Relaxed structures from a DFT study of the etch step (*Si)3Si• + CHF3(g) → (*Si)3SiF + CHF2(g) (the dangling bond taking F from CHF3) on Si(111), with one F on each top Si atom

They can include metastable forms and reference structures, such as a clean host or a free molecule. Learned potentials proposed many of the starting structures, and made any amorphous part.

A slab (CF11H10Si54, net moment 1 μB), relaxed in r2SCAN+rVV10 with the first 27 atoms held:
76
Lattice="11.531 0 0 -5.7655 9.9861 0 0 0 27.5" pbc="T T F"
H 1.922 1.11 6
H 5.765 1.11 6
H 9.609 1.11 6
H 0 4.438 6
H 3.844 4.438 6
H 7.687 4.438 6
H -1.922 7.767 6
H 1.922 7.767 6
H 5.766 7.767 6
Si 1.922 1.11 7.495
Si 5.765 1.11 7.495
Si 9.609 1.11 7.495
Si 0 4.438 7.495
Si 3.844 4.438 7.495
Si 7.687 4.438 7.495
Si -1.922 7.767 7.495
Si 1.922 7.767 7.495
Si 5.766 7.767 7.495
Si 0 0 8.28
Si 3.844 0 8.28
Si 7.687 0 8.28
Si -1.922 3.329 8.28
Si 1.922 3.329 8.28
Si 5.766 3.329 8.28
Si -3.844 6.657 8.28
Si 0 6.657 8.28
Si 3.844 6.657 8.28
Si 7.688 0 10.629
Si 1.926 3.332 10.631
Si 5.763 3.33 10.632
Si 9.607 3.33 10.627
Si -3.841 6.661 10.625
Si 0 6.658 10.626
Si 3.842 6.654 10.633
Si -1.921 9.985 10.626
Si 5.766 9.983 10.627
Si 0.001 2.219 11.397
Si 3.844 2.212 11.419
Si 7.686 2.219 11.414
Si -1.92 5.549 11.41
Si 1.916 5.551 11.426
Si 5.773 5.552 11.415
Si -3.841 8.878 11.415
Si 0 8.876 11.411
Si 3.844 8.874 11.414
Si -0.003 2.216 13.746
Si 3.846 2.223 13.779
Si 7.687 2.218 13.77
Si -1.921 5.549 13.766
Si 1.925 5.546 13.79
Si 5.771 5.55 13.773
Si -3.842 8.88 13.774
Si 0.002 8.877 13.767
Si 3.844 8.875 13.77
Si 1.917 1.118 14.522
Si 5.767 1.109 14.532
Si 9.613 1.109 14.521
Si -0.003 4.427 14.52
Si 3.854 4.44 14.466
Si 7.691 4.437 14.528
Si -1.918 7.768 14.526
Si 1.923 7.768 14.536
Si 5.767 7.768 14.531
F 1.878 1.143 16.13
F 5.772 1.103 16.135
F 9.633 1.121 16.125
F -0.029 4.375 16.128
F 7.698 4.436 16.133
F -1.915 7.764 16.13
F 1.921 7.789 16.139
F 5.765 7.772 16.135
F 2.471 5.053 17.421
F 3.527 3.163 17.578
H 1.554 3.334 17.906
C 2.491 3.869 18.063
F 2.708 4.1 19.356

A slab (CF11H10Si54, net moment 1 μB), relaxed in r2SCAN+rVV10 with the first 27 atoms held:
76
Lattice="11.531 0 0 -5.7655 9.9861 0 0 0 27.5" pbc="T T F"
H 1.922 1.11 6
H 5.765 1.11 6
H 9.609 1.11 6
H 0 4.438 6
H 3.844 4.438 6
H 7.687 4.438 6
H -1.922 7.767 6
H 1.922 7.767 6
H 5.766 7.767 6
Si 1.922 1.11 7.495
Si 5.765 1.11 7.495
Si 9.609 1.11 7.495
Si 0 4.438 7.495
Si 3.844 4.438 7.495
Si 7.687 4.438 7.495
Si -1.922 7.767 7.495
Si 1.922 7.767 7.495
Si 5.766 7.767 7.495
Si 0 0 8.28
Si 3.844 0 8.28
Si 7.687 0 8.28
Si -1.922 3.329 8.28
Si 1.922 3.329 8.28
Si 5.766 3.329 8.28
Si -3.844 6.657 8.28
Si 0 6.657 8.28
Si 3.844 6.657 8.28
Si -0.001 0.003 10.628
Si 3.845 0 10.624
Si 7.688 0.001 10.629
Si -1.92 3.326 10.631
Si 1.924 3.331 10.634
Si 5.762 3.329 10.633
Si 0 6.658 10.625
Si 3.842 6.654 10.632
Si 7.688 6.654 10.619
Si 0.004 2.22 11.426
Si 3.843 2.213 11.422
Si 7.687 2.219 11.416
Si -1.922 5.548 11.405
Si 1.917 5.551 11.424
Si 5.771 5.55 11.414
Si -3.842 8.872 11.393
Si 0 8.876 11.411
Si 3.845 8.875 11.412
Si -3.841 8.869 13.74
Si 0.005 2.222 13.788
Si 3.843 2.227 13.783
Si 7.689 2.219 13.774
Si -1.922 5.548 13.757
Si 1.926 5.548 13.786
Si 5.766 5.548 13.77
Si 0.002 8.878 13.767
Si 3.846 8.879 13.767
Si 1.928 1.091 14.518
Si 5.764 1.112 14.53
Si 9.611 1.109 14.533
Si -0.004 4.446 14.536
Si 3.85 4.444 14.482
Si 7.689 4.44 14.525
Si -1.922 7.766 14.514
Si 1.925 7.771 14.53
Si 5.771 7.769 14.519
F 1.936 0.997 16.125
F 5.757 1.109 16.136
F 9.607 1.101 16.137
F 7.69 4.441 16.13
F -0.05 4.478 16.136
F -1.935 7.775 16.119
F 1.927 7.787 16.134
F 5.787 7.783 16.123
F 2.515 3.498 17.307
F 0.779 2.619 18.276
H 2.617 1.842 18.435
C 2.095 2.797 18.386
F 2.337 3.536 19.47

A slab (CF11H10Si54, net moment 1 μB), relaxed in r2SCAN+rVV10 with the first 27 atoms held:
76
Lattice="11.531 0 0 -5.7655 9.9861 0 0 0 27.5" pbc="T T F"
H 1.922 1.11 6
H 5.765 1.11 6
H 9.609 1.11 6
H 0 4.438 6
H 3.844 4.438 6
H 7.687 4.438 6
H -1.922 7.767 6
H 1.922 7.767 6
H 5.766 7.767 6
Si 1.922 1.11 7.495
Si 5.765 1.11 7.495
Si 9.609 1.11 7.495
Si 0 4.438 7.495
Si 3.844 4.438 7.495
Si 7.687 4.438 7.495
Si -1.922 7.767 7.495
Si 1.922 7.767 7.495
Si 5.766 7.767 7.495
Si 0 0 8.28
Si 3.844 0 8.28
Si 7.687 0 8.28
Si -1.922 3.329 8.28
Si 1.922 3.329 8.28
Si 5.766 3.329 8.28
Si -3.844 6.657 8.28
Si 0 6.657 8.28
Si 3.844 6.657 8.28
Si 0 -0.001 10.629
Si 7.688 -0.001 10.629
Si -1.922 3.328 10.629
Si 1.925 3.33 10.631
Si 5.764 3.331 10.633
Si -3.843 6.658 10.625
Si -0.002 6.659 10.623
Si 3.846 6.654 10.633
Si -1.921 9.983 10.624
Si 0.002 2.219 11.412
Si 3.845 2.21 11.414
Si 7.687 2.219 11.414
Si -1.921 5.548 11.409
Si 1.916 5.552 11.412
Si 5.773 5.551 11.424
Si -3.842 8.875 11.41
Si 0.001 8.875 11.411
Si 3.845 8.874 11.414
Si 0 2.218 13.768
Si 3.844 2.217 13.771
Si 7.687 2.218 13.77
Si -1.923 5.547 13.764
Si 1.92 5.548 13.769
Si 5.763 5.544 13.786
Si -3.844 8.874 13.766
Si 0.001 8.876 13.768
Si 3.845 8.874 13.771
Si 1.923 1.108 14.525
Si 5.766 1.109 14.53
Si 9.61 1.108 14.526
Si 0 4.437 14.524
Si 3.836 4.434 14.456
Si 7.691 4.435 14.532
Si -1.921 7.766 14.523
Si 1.923 7.765 14.529
Si 5.767 7.766 14.534
F 1.922 1.111 16.131
F 5.769 1.104 16.135
F 9.612 1.109 16.131
F 0.003 4.434 16.13
F 7.72 4.43 16.136
F -1.921 7.764 16.128
F 1.922 7.767 16.134
F 5.778 7.788 16.138
F 5.029 3.835 17.455
F 3.981 5.739 17.498
C 4.811 4.94 18.191
F 5.97 5.574 18.349
H 4.37 4.675 19.152

A slab (CF11H10Si54, net moment 1 μB), relaxed in r2SCAN+rVV10 with the first 27 atoms held:
76
Lattice="11.531 0 0 -5.7655 9.9861 0 0 0 27.5" pbc="T T F"
H 1.922 1.11 6
H 5.765 1.11 6
H 9.609 1.11 6
H 0 4.438 6
H 3.844 4.438 6
H 7.687 4.438 6
H -1.922 7.767 6
H 1.922 7.767 6
H 5.766 7.767 6
Si 1.922 1.11 7.495
Si 5.765 1.11 7.495
Si 9.609 1.11 7.495
Si 0 4.438 7.495
Si 3.844 4.438 7.495
Si 7.687 4.438 7.495
Si -1.922 7.767 7.495
Si 1.922 7.767 7.495
Si 5.766 7.767 7.495
Si 0 0 8.28
Si 3.844 0 8.28
Si 7.687 0 8.28
Si -1.922 3.329 8.28
Si 1.922 3.329 8.28
Si 5.766 3.329 8.28
Si -3.844 6.657 8.28
Si 0 6.657 8.28
Si 3.844 6.657 8.28
Si 0 0 10.629
Si 3.843 0 10.626
Si -1.92 3.328 10.627
Si 1.927 3.328 10.634
Si 5.761 3.331 10.633
Si -3.844 6.658 10.626
Si -0.001 6.658 10.62
Si 3.847 6.653 10.634
Si 1.923 9.985 10.627
Si 0.002 2.219 11.414
Si 3.846 2.211 11.43
Si 7.686 2.22 11.406
Si -1.921 5.549 11.404
Si 5.774 5.549 11.429
Si 1.916 5.551 11.411
Si -3.842 8.876 11.412
Si -0.001 8.875 11.403
Si 3.845 8.875 11.414
Si 0 2.219 13.77
Si 3.845 2.225 13.795
Si 7.687 2.22 13.759
Si 5.762 5.544 13.793
Si -1.92 5.551 13.756
Si 1.917 5.551 13.767
Si -3.845 8.877 13.768
Si -0.002 8.874 13.755
Si 3.844 8.876 13.77
Si 1.921 1.109 14.535
Si 5.773 1.101 14.524
Si 9.606 1.111 14.522
Si -0.002 4.439 14.524
Si 3.831 4.446 14.475
Si 7.698 4.436 14.524
Si -1.922 7.767 14.52
Si 1.92 7.769 14.523
Si 5.766 7.768 14.534
F 5.826 1.047 16.131
F 1.908 1.102 16.138
F 9.585 1.124 16.128
F -0.008 4.439 16.128
F 7.768 4.417 16.131
F -1.915 7.764 16.123
F 1.916 7.775 16.127
F 5.765 7.78 16.138
F 5.219 3.643 17.101
H 6.816 2.708 17.886
C 5.914 3.236 18.193
F 5.113 2.448 18.909
F 6.207 4.319 18.911
